Relaxed surfaces of Ca2Pt2O7 (Fd-3m)

Miller indices refer to the conventional cell with roughly a = 10.2 Å. A slab's termination, or an adsorbate's site, needn't be the most stable one. Unless it was free, the lattice is the bulk crystal's, which may come from another functional.

A (110) slab (12 Ca, 42 O and 12 Pt atoms, net moment 15.8 μB), relaxed in r2SCAN with the first 30 atoms held:
66
Lattice="7.2252 0 0 0 10.2179 0 0 0 25.8578" pbc="T T F"
O 0.335 1.277 11.123
O 3.278 1.277 11.123
O 3.947 8.941 11.123
O 6.89 8.941 11.123
Pt 1.806 2.554 11.457
Ca 5.419 2.554 11.457
Ca 1.806 7.663 11.457
Pt 5.419 7.663 11.457
O 0.335 3.832 11.792
O 3.278 3.832 11.792
O 3.947 6.386 11.792
O 6.89 6.386 11.792
Ca 0 0 13.264
Ca 3.613 0 13.264
O 5.419 1.277 13.264
O 1.806 1.751 13.264
O 5.419 4.305 13.264
Pt 0 5.109 13.264
Pt 3.613 5.109 13.264
O 1.806 5.913 13.264
O 5.419 8.467 13.264
O 1.806 8.941 13.264
O 0.335 3.832 14.735
O 3.278 3.832 14.735
O 3.947 6.386 14.735
O 6.89 6.386 14.735
Pt 1.806 2.554 15.07
Ca 5.419 2.554 15.07
Ca 1.806 7.663 15.07
Pt 5.419 7.663 15.07
O 3.388 0.956 7.848
O 3.599 3.626 7.756
O 7.212 6.592 7.756
O 7.001 9.262 7.848
Ca 5.489 2.245 7.944
Ca 1.877 7.973 7.944
Pt 2.207 2.423 8.198
Pt 5.82 7.795 8.198
O 0.529 1.465 8.252
O 4.142 8.753 8.252
O 5.507 3.764 9.466
O 1.895 6.454 9.466
Pt 0.075 0.064 9.615
O 5.465 0.817 9.646
O 1.853 9.401 9.646
Pt 3.688 10.154 9.615
O 1.673 3.529 9.668
O 5.286 6.688 9.668
Ca 3.607 5.026 9.761
Ca 7.22 5.192 9.761
O 0.307 1.277 15.376
O 3.306 1.276 15.374
O 3.92 8.941 15.376
O 6.918 8.942 15.374
O 5.419 0.796 16.731
O 1.807 9.422 16.731
O 1.809 3.358 16.802
Ca 0 5.109 16.758
Ca 3.612 5.109 16.758
O 5.421 6.86 16.802
Pt 0 0 16.878
Pt 3.612 0 16.878
O 5.418 3.89 17.012
O 1.805 6.328 17.012
O 3.612 0.004 18.624
O 7.224 10.214 18.624
